Relaxed structures from a DFT study of a free-standing 1.12 nm thick (110) film of W (Im-3m); 5 atomic layers

They can include metastable forms, forms that only their symmetry keeps from distorting, and reference structures, such as a clean host or a free molecule. Many lattices were held, and may come from another functional.

A film (5 W atoms), relaxed in r2SCAN:
5
Lattice="2.7477 0 0 -0.9159 2.5906 0 0 0 24" pbc="T T F"
W 0 0 7.59
W 0.916 1.295 9.751
W 0 0 12
W 0.916 1.295 14.249
W 0 0 16.41
